Relaxed crystal structures

NaVCl3 (Cmcm), relaxed in r2SCAN+U+rVV10:
{"group": "Cmcm", "cell": {"a": 6.802, "b": 11.955, "c": 5.917}, "sites": [["Na", "4c", 0, 0.2822, 0.25], ["V", "4a", 0, 0, 0], ["Cl", "4c", 0, 0.8337, 0.25], ["Cl", "8g", 0.2472, 0.0871, 0.25]]}

LiVCl3 (P63/mmc), relaxed in r2SCAN+U+rVV10:
{"group": "P6_3/mmc", "cell": {"a": 7.303, "c": 6.26}, "sites": [["Li", "2c", "1/3", "2/3", 0.25], ["V", "2a", 0, 0, 0], ["Cl", "6h", 0.1529, 0.3058, 0.25]]}

BaVCl3 (P21/m), relaxed in r2SCAN+U+rVV10:
{"group": "P2_1/m", "cell": {"a": 6.102, "b": 5.337, "c": 8.16, "beta": 108.66}, "sites": [["Ba", "2e", 0.3526, 0.25, 0.6758], ["V", "2a", 0, 0, 0], ["Cl", "2e", 0.2692, 0.25, 0.2373], ["Cl", "2e", 0.6945, 0.25, 0.0613], ["Cl", "2e", 0.8056, 0.25, 0.5281]]}

GaVCl3 (Cmcm), relaxed in r2SCAN+U+rVV10:
{"group": "Cmcm", "cell": {"a": 6.866, "b": 12.04, "c": 5.984}, "sites": [["Ga", "4c", 0, 0.2708, 0.25], ["V", "4a", 0, 0, 0], ["Cl", "4c", 0, 0.836, 0.25], ["Cl", "8g", 0.2419, 0.0883, 0.25]]}

GaCl (Fm-3m), relaxed in r2SCAN+U+rVV10:
{"group": "Fm-3m", "cell": {"a": 5.978}, "sites": [["Ga", "4a", 0, 0, 0], ["Cl", "4b", 0.5, 0.5, 0.5]]}
